Relaxed structures from a DFT study of interstitial O in amorphous In-Zn oxide (In:Zn = 1:1)

They can include metastable forms and reference structures, such as a clean host or a free molecule. Learned potentials proposed many of the starting structures, and made any amorphous part.

A periodic cell (In36O91Zn36), relaxed in r2SCAN:
163
Lattice="12.7562 0 0 0 12.7562 0 0 0 12.7562" pbc="T T T"
In 8.342 5.9 0.112
O 0.513 7.237 0.123
In 4.796 7.656 0.217
O 10.934 12.341 0.249
In 9.021 0.939 0.285
O 6.855 1.653 0.515
O 2.15 3.838 0.593
O 3.936 11.131 0.701
O 3.478 1.054 0.84
O 6.962 7.425 0.779
Zn 4.137 4.376 0.946
In 5.49 12.728 0.898
In 10.875 4.171 1.049
O 10.38 6.243 1.063
In 11.111 10.372 1.081
In 2.06 12.226 1.105
O 3.643 6.169 1.163
O 9.209 9.518 1.214
O 6.645 10.907 1.169
O 10.451 2.135 1.256
O 0.573 10.542 1.251
Zn 11.819 0.748 1.536
O 7.635 4.708 1.674
O 0.855 1.253 1.886
Zn 6.759 3.037 1.871
O 8.685 0.252 2.168
In 0.083 6.798 2.247
O 4.905 8.298 2.244
Zn 5.034 10.218 2.2
O 4.872 3.353 2.417
O 12.624 4.682 2.391
O 11.775 8.566 2.386
In 1.525 3.418 2.508
In 8.26 11.046 2.576
Zn 3.898 1.701 2.677
In 6.783 7.394 2.932
O 1.758 7.904 2.917
O 5.075 0.235 3.048
In 0.926 9.76 3.14
In 3.541 6.929 3.162
O 10.352 10.678 3.181
O 10.231 3.779 3.293
Zn 8.597 4.861 3.307
In 9.832 8.588 3.258
O 2.011 11.694 3.32
In 9.708 1.672 3.369
O 8.784 6.809 3.401
O 7.675 9.245 3.497
O 11.491 0.416 3.567
O 7.565 2.334 3.568
O 2.452 2.056 3.93
O 2.552 4.879 3.948
O 5.355 6.043 3.915
Zn 6.675 0.609 4.02
In 0.775 0.712 4.05
Zn 4.62 4.244 4.104
O 4.884 10.327 4.104
Zn 3.778 11.819 4.325
In 11.758 4.527 4.462
O 12.667 6.422 4.519
O 7.677 11.811 4.531
Zn 11.27 11.454 4.664
O 12.668 9.73 4.931
O 0.129 2.769 5.004
O 8.259 4.904 5.232
In 6.619 9.926 5.226
Zn 1.735 6.354 5.43
Zn 8.817 6.759 5.437
O 9.528 1.612 5.547
O 3.367 7.418 5.52
O 10.08 8.298 5.48
In 7.758 2.955 5.564
O 6.864 7.748 5.581
Zn 11.991 7.944 5.605
In 2.255 3.351 5.72
O 4.421 3.316 5.772
Zn 5.185 6.63 5.799
O 0.506 12.399 5.88
O 6.74 1.128 6.076
O 3.68 12.703 6.061
Zn 11.296 2.273 6.222
Zn 1.07 10.452 6.229
Zn 4.807 1.516 6.278
O 10.496 11.472 6.446
In 8.572 12.494 6.366
O 10.999 4.263 6.475
O 1.621 5.014 6.849
O 8.06 10.438 6.822
Zn 3.767 8.723 6.948
Zn 9.808 9.605 6.95
Zn 1.985 0.328 6.963
O 5.354 9.938 6.971
O 2.676 10.347 7.205
Zn 7.301 7.133 7.343
O 12.575 7.116 7.267
Zn 12.41 5.202 7.448
O 2.089 2.216 7.535
O 7.507 3.442 7.559
Zn 9.327 4.432 7.611
O 5.611 6.221 7.685
O 9.039 6.34 7.69
O 11.525 1.344 7.867
O 0.029 10.065 7.942
In 4.411 11.598 7.932
In 11.949 11.987 7.901
O 4.92 0.966 8.256
Zn 6.846 1.612 8.28
Zn 6.918 10.004 8.259
O 8.342 0.343 8.469
In 5.998 4.41 8.619
Zn 2.058 4.748 8.744
O 1.077 12.677 8.708
O 3.84 8.241 8.893
In 12.139 8.233 8.908
O 7.392 8.292 8.94
O 10.201 9.072 8.887
Zn 3.598 2.152 8.966
O 0.109 4.102 9.037
O 3.954 4.07 9.042
Zn 1.786 10.189 8.956
In 0.497 2.021 9.075
O 9.72 3.451 9.31
O 5.949 11.133 9.414
In 10.071 1.28 9.462
In 9.171 7.254 9.579
In 5.653 7.578 9.738
O 3.25 11.234 9.806
O 11.009 12.02 9.839
O 6.577 2.737 9.929
O 7.131 5.787 9.989
O 11.201 6.574 10.114
O 1.012 8.764 10.142
O 2.308 1.831 10.444
In 7.398 12.261 10.384
Zn 2.1 12.648 10.427
In 11.295 4.19 10.534
In 2.693 7.525 10.46
Zn 10.252 10.338 10.499
O 2.097 5.538 10.577
O 11.82 1.839 10.671
Zn 8.243 3.447 10.754
Zn 3.981 4.739 10.903
O 8.645 1.141 11.06
O 4.545 6.558 11.154
O 8.509 10.725 11.224
O 7.036 5.099 11.3
In 4.532 10.681 11.368
Zn 12.07 12.72 11.414
O 5.811 9.01 11.535
O 5.607 12.71 11.526
Zn 5.857 2.049 11.588
O 9.03 7.595 11.629
O 11.533 9.405 11.905
O 1.091 11.937 11.891
O 9.546 4.201 12.003
O 3.048 8.927 12.021
O 4.509 3.353 12.065
In 11.2 7.233 12.167
In 0.971 9.402 12.24
Zn 2.789 2.315 12.264
O 12.238 4.657 12.264
Zn 1.251 5.332 12.369
In 7.736 9.239 12.523

A periodic cell (In36O91Zn36), relaxed in HSE06:
163
Lattice="12.7562 0 0 0 12.7562 0 0 0 12.7562" pbc="T T T"
In 8.322 5.882 0.1
O 0.467 7.165 0.154
In 4.781 7.66 0.215
In 9.009 0.947 0.297
O 10.926 12.33 0.268
O 6.857 1.653 0.523
O 2.149 3.833 0.607
O 3.944 11.138 0.679
O 3.485 1.051 0.847
O 6.955 7.424 0.761
In 5.49 12.735 0.9
In 10.866 4.162 1.034
Zn 4.129 4.368 0.951
O 10.339 6.208 1.034
In 11.116 10.362 1.071
In 2.063 12.231 1.093
O 3.678 6.17 1.184
O 9.208 9.528 1.209
O 0.591 10.49 1.208
O 6.66 10.934 1.18
O 10.438 2.138 1.253
Zn 11.806 0.748 1.55
O 7.649 4.705 1.672
O 0.841 1.267 1.907
Zn 6.76 3.041 1.885
O 8.701 0.251 2.175
O 4.911 8.312 2.229
Zn 5.056 10.231 2.196
In 0.094 6.784 2.287
O 4.875 3.358 2.425
O 12.619 4.684 2.389
O 11.766 8.536 2.383
In 1.505 3.412 2.504
In 8.275 11.049 2.576
Zn 3.903 1.706 2.68
In 6.783 7.412 2.897
O 1.765 7.91 2.901
O 5.086 0.243 3.045
In 0.924 9.759 3.123
In 3.556 6.954 3.153
O 10.37 10.667 3.17
O 10.245 3.771 3.294
Zn 8.621 4.872 3.302
In 9.831 8.594 3.257
O 2.002 11.686 3.286
In 9.711 1.676 3.371
O 8.765 6.828 3.385
O 7.674 9.25 3.493
O 11.489 0.423 3.579
O 7.584 2.336 3.574
O 2.437 2.067 3.917
O 2.545 4.889 3.946
O 5.362 6.072 3.906
Zn 6.695 0.605 4.014
In 0.775 0.714 4.038
Zn 4.594 4.27 4.096
O 4.906 10.341 4.101
Zn 3.78 11.819 4.319
In 11.762 4.513 4.464
O 12.67 6.402 4.527
O 7.699 11.809 4.533
Zn 11.273 11.456 4.665
O 12.703 9.715 4.92
O 0.131 2.77 5.001
O 8.291 4.896 5.235
In 6.628 9.935 5.224
Zn 1.769 6.327 5.417
Zn 8.773 6.785 5.415
O 9.528 1.608 5.544
O 3.379 7.432 5.517
O 10.086 8.299 5.465
In 7.776 2.953 5.56
O 6.888 7.768 5.615
Zn 11.995 7.932 5.605
In 2.247 3.344 5.714
O 4.394 3.302 5.748
Zn 5.202 6.652 5.791
O 0.515 12.4 5.857
O 6.748 1.136 6.066
O 3.672 12.694 6.062
Zn 11.296 2.269 6.228
Zn 4.809 1.507 6.267
Zn 1.058 10.46 6.251
In 8.575 12.495 6.367
O 11.01 4.259 6.47
O 10.504 11.479 6.454
O 1.623 5.004 6.844
O 8.06 10.45 6.821
Zn 9.805 9.609 6.939
Zn 1.974 0.331 6.959
Zn 3.767 8.741 6.959
O 5.35 9.966 6.96
O 2.67 10.354 7.24
O 12.564 7.124 7.285
Zn 12.417 5.204 7.446
Zn 7.293 7.123 7.38
O 2.071 2.218 7.526
O 7.491 3.446 7.542
Zn 9.324 4.447 7.594
O 5.612 6.208 7.673
O 9.035 6.349 7.716
O 11.524 1.332 7.872
In 4.405 11.602 7.94
In 11.942 11.987 7.923
O 0.025 10.075 7.966
O 4.911 0.964 8.245
Zn 6.904 10.002 8.249
Zn 6.843 1.612 8.272
O 8.343 0.345 8.468
In 5.998 4.411 8.607
Zn 2.058 4.734 8.744
O 1.071 12.68 8.713
Zn 3.591 2.163 8.945
O 3.875 8.234 8.901
In 12.149 8.232 8.924
O 10.219 9.073 8.887
O 0.105 4.098 9.041
O 3.967 4.078 9.034
O 7.387 8.301 8.963
Zn 1.772 10.214 8.988
In 0.491 2.021 9.072
O 9.719 3.443 9.292
O 5.953 11.152 9.406
In 10.061 1.277 9.458
In 9.184 7.279 9.577
In 5.668 7.582 9.768
O 3.251 11.247 9.839
O 6.58 2.738 9.924
O 11.01 12.026 9.852
O 7.098 5.776 9.992
O 11.197 6.591 10.133
O 1.018 8.75 10.162
O 2.306 1.869 10.422
In 2.716 7.525 10.437
In 7.407 12.246 10.391
Zn 2.103 12.678 10.436
In 11.285 4.157 10.53
Zn 10.255 10.34 10.498
O 11.795 1.859 10.644
O 2.103 5.554 10.57
Zn 8.245 3.461 10.724
Zn 3.987 4.741 10.893
O 8.656 1.097 11.071
O 4.551 6.563 11.158
O 8.497 10.692 11.206
O 7.035 5.106 11.278
Zn 12.053 0.008 11.437
In 4.552 10.707 11.373
O 5.631 12.701 11.536
Zn 5.865 2.058 11.592
O 9.005 7.583 11.621
O 5.797 9.027 11.552
O 11.538 9.362 11.927
O 1.089 12.146 11.949
O 9.537 4.194 11.987
O 3.027 8.866 12.046
O 4.501 3.354 12.061
In 11.155 7.217 12.176
Zn 2.788 2.308 12.266
O 12.229 4.584 12.255
Zn 1.226 5.287 12.34
In 0.96 9.217 12.311
In 7.738 9.231 12.522

A periodic cell (In36O91Zn36, charge -1, net moment 1 μB), relaxed in r2SCAN:
163
Lattice="12.7562 0 0 0 12.7562 0 0 0 12.7562" pbc="T T T"
O 0.512 7.235 0.204
In 4.701 7.65 0.163
O 10.874 12.369 0.341
In 8.951 0.964 0.36
O 2.137 3.845 0.609
O 6.834 1.646 0.684
O 6.885 7.412 0.727
O 3.881 11.171 0.688
O 3.452 1.109 0.914
In 5.418 12.751 0.938
Zn 4.088 4.445 0.957
In 10.844 4.208 1.081
O 3.515 6.218 1.143
In 11.098 10.395 1.128
In 2.011 12.279 1.142
O 6.624 10.956 1.216
O 10.39 2.191 1.276
O 10.673 6.294 1.333
O 9.165 9.57 1.299
O 0.601 10.532 1.259
Zn 11.757 0.802 1.607
O 7.684 4.749 1.611
Zn 6.705 3.135 1.935
O 0.805 1.268 1.962
O 4.822 8.417 2.117
Zn 4.976 10.301 2.216
O 8.665 0.295 2.266
In 12.689 6.773 2.299
In 1.556 3.398 2.53
O 4.824 3.45 2.511
O 12.648 4.608 2.486
O 11.755 8.656 2.45
In 8.233 11.09 2.641
Zn 3.909 1.761 2.75
In 6.729 7.512 2.829
O 1.644 7.893 3.016
O 5.031 0.251 3.112
In 3.478 7.06 3.091
In 0.85 9.779 3.191
O 10.202 3.816 3.339
Zn 8.641 4.959 3.265
In 9.809 8.642 3.316
O 10.322 10.729 3.256
O 8.693 6.879 3.421
O 1.963 11.706 3.372
In 9.662 1.729 3.45
O 11.433 0.471 3.639
O 7.557 2.428 3.595
O 7.613 9.285 3.55
O 5.282 6.263 3.695
Zn 6.678 0.657 4.008
O 2.425 2.043 4.002
In 0.73 0.711 4.108
O 2.581 4.847 4.066
O 4.846 10.332 4.13
Zn 4.651 4.367 4.215
Zn 3.725 11.812 4.382
In 11.76 4.508 4.509
O 12.631 6.418 4.583
O 7.637 11.832 4.592
Zn 11.212 11.498 4.762
O 12.629 9.734 5.005
O 0.066 2.721 5.099
O 8.531 4.944 5.326
In 6.583 9.977 5.287
Zn 1.788 6.315 5.418
O 6.145 4.681 5.512
Zn 8.741 6.896 5.462
O 10.048 8.366 5.532
O 9.438 1.671 5.625
In 7.628 3.028 5.606
O 3.419 7.39 5.615
Zn 5.293 6.706 5.659
O 6.921 7.798 5.725
Zn 11.961 7.946 5.671
In 2.102 3.321 5.789
O 0.425 12.377 5.931
O 6.656 1.155 6.008
O 4.216 3.204 6.028
O 3.587 12.634 6.169
Zn 11.211 2.278 6.312
Zn 1.015 10.426 6.328
Zn 4.781 1.376 6.36
O 10.995 4.273 6.512
O 10.395 11.525 6.527
In 8.454 12.568 6.457
O 1.597 5.032 6.913
O 7.982 10.5 6.933
Zn 1.877 0.298 7.043
O 5.294 9.958 6.996
Zn 3.765 8.652 7.091
Zn 9.73 9.643 7.055
O 12.515 7.144 7.344
O 2.611 10.271 7.323
In 5.396 4.315 7.508
Zn 12.395 5.237 7.488
Zn 7.296 7.05 7.477
O 1.963 2.173 7.603
Zn 9.293 4.483 7.578
O 7.362 3.466 7.659
O 9.049 6.364 7.807
O 5.552 6.327 7.852
O 11.419 1.349 7.959
O 12.688 10.088 8.02
In 4.334 11.564 8.018
In 11.839 11.998 7.998
Zn 6.804 9.927 8.317
O 4.912 0.994 8.363
O 8.194 0.463 8.549
Zn 6.75 1.825 8.602
O 0.985 12.661 8.803
Zn 1.996 4.769 8.863
Zn 3.498 2.141 8.979
O 3.897 4.067 8.98
In 12.097 8.232 9.006
O 3.972 8.318 9.039
O 7.383 8.287 9.036
O 10.158 9.068 8.977
O 0.027 4.089 9.054
Zn 1.677 10.257 9.057
In 0.401 2.022 9.15
O 9.676 3.517 9.293
O 5.869 11.1 9.483
In 9.955 1.346 9.569
In 9.11 7.239 9.749
In 5.742 7.375 9.846
O 3.178 11.288 9.885
O 10.912 12.058 9.933
O 6.441 3.05 10.169
O 11.162 6.583 10.21
O 1.001 8.784 10.199
Zn 8.108 4.02 10.403
In 2.721 7.483 10.418
In 7.362 12.212 10.41
O 2.264 1.896 10.486
O 1.8 5.699 10.522
Zn 2.057 12.712 10.514
In 11.254 4.268 10.555
O 7.429 5.897 10.577
Zn 10.242 10.326 10.577
O 11.71 1.901 10.741
Zn 4.872 4.467 10.652
O 8.547 1.07 11.142
O 4.556 6.343 11.177
O 8.476 10.695 11.255
In 4.515 10.65 11.368
Zn 11.984 0.029 11.492
O 5.797 8.989 11.573
O 5.61 12.73 11.574
Zn 6.001 2.014 11.718
O 9.132 7.696 11.835
O 9.456 4.395 11.964
O 3.052 8.88 12.013
O 11.539 9.42 11.976
O 1.015 12.143 11.988
O 4.612 3.361 12.187
Zn 2.863 2.378 12.268
O 12.208 4.659 12.306
In 11.204 7.225 12.271
In 0.973 9.279 12.326
Zn 1.261 5.335 12.36
In 7.698 9.281 12.587
In 8.154 5.929 12.681

A periodic cell (In36O91Zn36, charge -1, net moment 1 μB), relaxed in HSE06:
163
Lattice="12.7562 0 0 0 12.7562 0 0 0 12.7562" pbc="T T T"
O 0.479 7.189 0.204
In 4.71 7.66 0.15
In 8.95 0.964 0.379
O 10.88 12.364 0.364
O 2.147 3.842 0.631
O 6.838 1.637 0.69
O 6.893 7.429 0.723
O 3.89 11.177 0.675
O 3.453 1.098 0.915
In 5.419 12.752 0.941
Zn 4.093 4.431 0.952
In 10.858 4.197 1.054
O 3.566 6.219 1.134
In 11.107 10.394 1.13
In 2.015 12.274 1.142
O 0.617 10.495 1.24
O 6.639 10.976 1.236
O 10.374 2.201 1.287
O 10.69 6.267 1.314
O 9.168 9.591 1.303
Zn 11.743 0.811 1.63
O 7.674 4.754 1.58
Zn 6.712 3.132 1.939
O 0.8 1.264 1.975
O 4.823 8.431 2.098
Zn 4.991 10.31 2.22
O 8.685 0.296 2.279
In 12.678 6.758 2.302
O 11.747 8.639 2.445
In 1.548 3.398 2.533
O 4.832 3.448 2.511
O 12.645 4.599 2.486
Zn 3.911 1.762 2.745
In 8.248 11.098 2.652
In 6.726 7.544 2.812
O 1.648 7.876 2.987
O 5.037 0.255 3.105
In 3.488 7.066 3.055
Zn 8.657 4.987 3.212
In 0.855 9.758 3.176
In 9.814 8.661 3.319
O 10.343 10.73 3.258
O 10.194 3.826 3.361
O 8.689 6.904 3.403
O 1.958 11.692 3.352
In 9.654 1.745 3.461
O 7.56 2.427 3.601
O 7.617 9.294 3.559
O 11.428 0.499 3.659
O 5.287 6.304 3.688
Zn 6.683 0.647 4.011
O 2.415 2.051 3.99
In 0.734 0.713 4.096
O 2.588 4.845 4.061
O 4.865 10.346 4.135
Zn 4.669 4.383 4.205
Zn 3.719 11.808 4.387
In 11.77 4.495 4.505
O 12.629 6.399 4.575
O 7.655 11.832 4.601
Zn 11.213 11.523 4.77
O 12.67 9.704 4.993
O 0.073 2.731 5.103
O 8.475 4.96 5.306
In 6.587 9.995 5.294
Zn 1.816 6.294 5.404
Zn 8.71 6.938 5.432
O 6.182 4.716 5.499
O 10.056 8.371 5.521
O 9.421 1.675 5.628
In 7.608 3.018 5.603
Zn 5.302 6.733 5.645
O 3.424 7.397 5.625
Zn 11.968 7.93 5.667
In 2.112 3.317 5.786
O 6.926 7.824 5.755
O 0.432 12.377 5.902
O 6.652 1.149 6.005
O 4.213 3.201 6.023
O 3.58 12.627 6.179
Zn 11.205 2.277 6.317
Zn 1 10.434 6.343
Zn 4.773 1.373 6.369
O 10.971 4.273 6.495
O 10.401 11.536 6.54
In 8.453 12.575 6.467
O 1.589 5.021 6.901
O 7.983 10.515 6.937
Zn 1.863 0.302 7.039
Zn 9.729 9.651 7.05
O 5.291 9.98 6.997
Zn 3.759 8.669 7.094
O 2.607 10.282 7.339
O 12.489 7.139 7.357
In 5.387 4.324 7.463
Zn 12.39 5.225 7.473
Zn 7.291 7.03 7.493
O 1.945 2.176 7.597
O 7.343 3.463 7.642
Zn 9.29 4.477 7.603
O 9.039 6.353 7.83
O 5.551 6.316 7.863
O 11.414 1.338 7.963
O 12.683 10.092 8.035
In 4.331 11.567 8.028
In 11.833 11.994 8.023
Zn 6.799 9.929 8.316
O 4.903 0.989 8.365
O 8.197 0.468 8.561
Zn 6.745 1.829 8.606
O 0.974 12.667 8.802
Zn 2 4.759 8.851
Zn 3.487 2.149 8.966
O 3.916 4.065 8.957
In 12.095 8.224 9.011
O 3.963 8.303 9.042
O 7.373 8.285 9.044
O 10.164 9.054 8.982
In 0.393 2.022 9.149
O 0.018 4.086 9.053
Zn 1.683 10.241 9.069
O 9.677 3.505 9.307
O 5.874 11.117 9.481
In 9.955 1.338 9.577
In 9.103 7.243 9.754
In 5.732 7.381 9.833
O 3.181 11.289 9.902
O 10.913 12.049 9.942
O 6.465 3.037 10.185
O 11.152 6.589 10.24
O 0.993 8.765 10.208
Zn 8.114 4.026 10.414
In 2.727 7.477 10.422
In 7.368 12.208 10.42
O 2.259 1.901 10.474
O 1.828 5.693 10.514
Zn 2.045 12.714 10.514
In 11.251 4.269 10.55
Zn 4.87 4.464 10.638
O 7.441 5.903 10.582
Zn 10.233 10.321 10.576
O 11.703 1.892 10.72
O 8.575 1.029 11.162
O 4.578 6.351 11.168
O 8.462 10.678 11.245
In 4.525 10.67 11.372
Zn 11.975 0.043 11.508
O 5.788 9.013 11.588
O 5.628 12.719 11.587
Zn 5.994 2.013 11.729
O 9.117 7.705 11.837
O 9.468 4.423 11.966
O 3.035 8.849 12.021
O 11.542 9.407 11.997
O 1.017 12.229 12.02
O 4.6 3.355 12.168
Zn 2.851 2.372 12.271
O 12.232 4.543 12.293
Zn 1.242 5.296 12.332
In 11.171 7.248 12.282
In 0.968 9.2 12.351
In 7.699 9.292 12.596
In 8.142 5.937 12.667

A periodic cell (In36O91Zn36, charge -2), relaxed in r2SCAN:
163
Lattice="12.7562 0 0 0 12.7562 0 0 0 12.7562" pbc="T T T"
In 4.694 7.645 0.15
O 0.509 7.264 0.219
O 10.858 12.342 0.342
In 8.941 0.963 0.36
O 2.129 3.84 0.618
O 6.832 1.657 0.694
O 6.884 7.398 0.707
O 3.877 11.181 0.688
In 5.417 0.007 0.94
O 3.451 1.108 0.908
Zn 4.076 4.458 0.96
In 10.856 4.198 1.07
O 3.474 6.229 1.122
In 11.082 10.376 1.141
In 2.005 12.277 1.141
O 10.402 2.174 1.225
O 6.622 10.972 1.221
O 10.664 6.29 1.325
O 9.143 9.571 1.311
O 0.585 10.533 1.276
Zn 11.741 0.787 1.602
O 7.748 4.738 1.614
O 0.796 1.242 1.939
Zn 6.71 3.164 1.938
O 4.814 8.437 2.084
Zn 4.976 10.313 2.216
O 8.658 0.313 2.278
In 12.676 6.774 2.312
In 1.545 3.409 2.547
O 4.821 3.459 2.503
O 12.652 4.628 2.495
O 11.736 8.652 2.47
Zn 3.911 1.768 2.744
In 8.221 11.105 2.653
In 6.739 7.52 2.803
O 1.634 7.89 3.039
O 5.041 0.265 3.119
In 3.481 7.081 3.074
In 0.846 9.777 3.199
O 10.254 3.782 3.257
Zn 8.702 4.954 3.292
O 10.301 10.728 3.272
O 8.681 6.877 3.425
In 9.794 8.644 3.353
O 1.971 11.697 3.372
In 9.657 1.737 3.468
O 11.429 0.458 3.628
O 7.56 2.48 3.606
O 5.288 6.273 3.607
O 7.605 9.291 3.557
Zn 6.682 0.714 4.025
O 2.42 2.033 3.974
In 0.729 0.703 4.091
O 2.578 4.838 4.068
O 4.848 10.327 4.129
Zn 4.615 4.357 4.224
Zn 3.731 11.811 4.382
In 11.7 4.512 4.54
O 12.622 6.407 4.599
O 7.609 11.854 4.595
Zn 11.209 11.503 4.766
O 12.62 9.73 5.006
O 0.074 2.699 5.053
In 6.584 9.973 5.296
O 8.855 4.889 5.361
Zn 1.81 6.289 5.414
O 6.015 4.756 5.519
Zn 8.75 6.832 5.478
O 10.044 8.356 5.55
O 9.458 1.689 5.624
In 7.579 3.211 5.587
Zn 5.329 6.685 5.587
O 3.445 7.378 5.594
O 6.94 7.788 5.747
Zn 11.958 7.934 5.683
In 2.072 3.286 5.807
O 0.425 12.371 5.92
O 6.685 1.235 6.001
O 4.133 3.098 6.075
O 3.585 12.601 6.179
Zn 11.242 2.239 6.304
Zn 1.016 10.418 6.322
Zn 4.804 1.331 6.365
In 8.448 12.619 6.444
O 10.382 11.535 6.523
O 11.181 4.22 6.585
O 1.671 5.028 6.94
O 7.973 10.534 6.934
Zn 1.873 0.274 7.049
Zn 9.709 9.652 7.047
O 5.293 9.942 6.997
Zn 3.774 8.623 7.086
O 2.605 10.243 7.322
O 12.558 7.155 7.354
In 5.29 4.323 7.453
Zn 9.408 4.514 7.454
Zn 12.5 5.252 7.535
Zn 7.275 6.973 7.486
O 1.915 2.138 7.63
O 7.283 3.517 7.657
O 9.054 6.36 7.828
O 5.535 6.31 7.93
O 11.426 1.33 7.97
O 12.671 10.081 7.998
In 4.331 11.538 8.025
In 11.822 11.984 8.003
Zn 6.811 9.913 8.312
O 4.913 0.958 8.378
O 8.184 0.487 8.545
Zn 6.737 1.863 8.563
O 0.982 12.61 8.814
Zn 2.024 4.751 8.922
Zn 3.49 2.111 8.965
O 3.883 4.033 9.017
In 12.091 8.241 9.004
O 3.972 8.343 9.044
O 7.383 8.275 9.025
O 10.152 9.078 8.975
Zn 1.656 10.287 9.049
O 0.073 4.08 9.108
In 0.394 2.002 9.172
O 9.691 3.532 9.235
O 5.873 11.082 9.485
In 9.944 1.362 9.563
In 9.108 7.247 9.747
In 5.739 7.375 9.845
O 3.182 11.284 9.889
O 10.896 12.051 9.934
O 6.453 3.05 10.18
O 11.169 6.596 10.202
O 0.989 8.812 10.198
Zn 8.111 4.057 10.302
In 2.715 7.512 10.413
In 7.355 12.222 10.392
O 2.265 1.871 10.499
In 11.251 4.28 10.546
O 1.786 5.739 10.544
Zn 2.055 12.697 10.527
Zn 4.915 4.468 10.645
O 7.428 5.902 10.59
Zn 10.229 10.322 10.584
O 11.701 1.883 10.751
O 8.547 1.059 11.141
O 4.55 6.342 11.175
O 8.461 10.696 11.25
In 4.519 10.653 11.371
Zn 11.966 0.003 11.495
O 5.795 8.992 11.577
O 5.613 12.733 11.577
Zn 6.016 2.025 11.724
O 9.141 7.698 11.833
O 9.474 4.397 11.925
O 3.045 8.898 12.013
O 11.527 9.422 11.981
O 1.002 12.083 11.979
O 4.617 3.374 12.192
Zn 2.873 2.389 12.269
O 12.214 4.69 12.298
In 11.216 7.215 12.268
In 0.963 9.316 12.317
Zn 1.274 5.361 12.387
In 7.7 9.275 12.581
In 8.176 5.916 12.677

A periodic cell (In36O91Zn36, charge -2), relaxed in HSE06:
163
Lattice="12.7562 0 0 0 12.7562 0 0 0 12.7562" pbc="T T T"
In 4.709 7.657 0.139
O 0.483 7.211 0.218
In 8.939 0.968 0.379
O 10.86 12.338 0.365
O 2.14 3.845 0.632
O 6.84 1.659 0.701
O 6.898 7.407 0.7
O 3.89 11.194 0.673
In 5.422 0.016 0.938
O 3.454 1.103 0.908
Zn 4.075 4.462 0.955
In 10.859 4.189 1.054
O 3.541 6.25 1.147
In 11.09 10.374 1.137
In 2.01 12.279 1.136
O 10.388 2.184 1.233
O 0.602 10.5 1.248
O 6.646 11.006 1.236
O 10.694 6.265 1.31
O 9.148 9.589 1.313
Zn 11.727 0.796 1.625
O 7.762 4.748 1.606
Zn 6.723 3.174 1.944
O 0.792 1.243 1.951
O 4.848 8.475 2.056
Zn 5.009 10.345 2.222
O 8.676 0.321 2.295
In 12.68 6.761 2.312
In 1.542 3.386 2.541
O 4.829 3.461 2.493
O 12.668 4.617 2.487
O 11.733 8.637 2.461
Zn 3.925 1.766 2.739
In 8.243 11.113 2.662
In 6.761 7.544 2.782
O 1.647 7.894 2.997
O 5.054 0.262 3.109
In 3.518 7.167 3.052
In 0.839 9.767 3.182
O 10.267 3.788 3.275
Zn 8.722 4.967 3.291
O 10.326 10.727 3.271
O 1.965 11.683 3.348
O 8.692 6.896 3.411
In 9.805 8.66 3.361
In 9.652 1.754 3.486
O 11.429 0.482 3.645
O 7.566 2.488 3.616
O 5.299 6.331 3.601
O 7.616 9.3 3.563
Zn 6.696 0.704 4.022
O 2.422 2.022 3.961
In 0.737 0.699 4.08
O 2.566 4.794 4.087
O 4.863 10.334 4.137
Zn 4.586 4.403 4.176
Zn 3.722 11.802 4.389
In 11.752 4.49 4.517
O 12.638 6.393 4.583
O 7.63 11.848 4.601
Zn 11.209 11.53 4.775
O 12.658 9.699 4.996
O 0.092 2.692 5.053
In 6.591 9.983 5.301
O 8.791 4.895 5.378
Zn 1.844 6.263 5.394
O 5.951 4.752 5.499
Zn 8.735 6.848 5.457
O 10.054 8.353 5.541
O 9.453 1.678 5.627
In 7.527 3.22 5.583
Zn 5.342 6.699 5.578
O 3.451 7.391 5.577
Zn 11.969 7.916 5.677
In 2.08 3.275 5.803
O 6.949 7.801 5.77
O 0.431 12.364 5.893
O 6.682 1.224 5.989
O 4.114 3.065 6.128
O 3.575 12.583 6.192
Zn 11.238 2.234 6.305
Zn 0.997 10.422 6.342
Zn 4.804 1.306 6.38
In 8.447 12.625 6.449
O 11.18 4.222 6.542
O 10.388 11.54 6.538
O 1.667 5.018 6.93
O 7.973 10.544 6.935
Zn 1.855 0.274 7.048
Zn 9.709 9.655 7.04
O 5.291 9.96 6.996
Zn 3.77 8.638 7.082
O 2.598 10.246 7.342
In 5.254 4.328 7.438
Zn 9.418 4.532 7.419
O 12.531 7.15 7.369
Zn 12.5 5.24 7.516
Zn 7.275 6.966 7.501
O 1.883 2.136 7.627
O 7.216 3.505 7.637
O 5.538 6.298 7.933
O 9.049 6.357 7.857
O 11.42 1.32 7.973
O 12.662 10.084 8.019
In 4.324 11.532 8.041
In 11.811 11.98 8.032
Zn 6.806 9.917 8.311
O 4.895 0.94 8.388
O 8.181 0.49 8.555
Zn 6.719 1.859 8.571
O 0.97 12.61 8.816
Zn 3.471 2.117 8.942
Zn 2.014 4.742 8.916
O 3.878 4.035 9.015
In 12.09 8.231 9.014
O 3.963 8.318 9.041
O 7.372 8.276 9.036
O 10.159 9.065 8.982
O 0.055 4.079 9.104
Zn 1.655 10.275 9.066
In 0.38 2.003 9.172
O 9.683 3.532 9.216
O 5.876 11.095 9.488
In 9.934 1.365 9.561
In 9.101 7.254 9.756
In 5.73 7.375 9.832
O 3.182 11.282 9.912
O 10.892 12.049 9.945
O 6.468 3.044 10.192
O 11.16 6.601 10.231
O 0.983 8.796 10.212
Zn 8.109 4.075 10.278
In 2.722 7.507 10.419
In 7.362 12.216 10.404
O 2.256 1.882 10.486
In 11.232 4.278 10.536
O 1.8 5.743 10.536
Zn 2.043 12.703 10.528
Zn 4.911 4.464 10.639
O 7.428 5.912 10.593
Zn 10.224 10.319 10.582
O 11.679 1.888 10.725
O 8.573 1.022 11.16
O 4.566 6.353 11.171
O 8.449 10.676 11.237
In 4.532 10.674 11.379
Zn 11.949 0.029 11.51
O 5.791 9.016 11.592
O 5.634 12.73 11.586
Zn 6.017 2.032 11.735
O 9.127 7.699 11.837
O 9.474 4.418 11.916
O 3.032 8.868 12.023
O 11.532 9.404 12
O 0.997 12.198 12.016
O 4.611 3.374 12.184
Zn 2.868 2.387 12.267
O 12.219 4.575 12.283
Zn 1.237 5.312 12.349
In 11.185 7.231 12.278
In 0.961 9.223 12.348
In 7.705 9.28 12.586
In 8.164 5.912 12.664
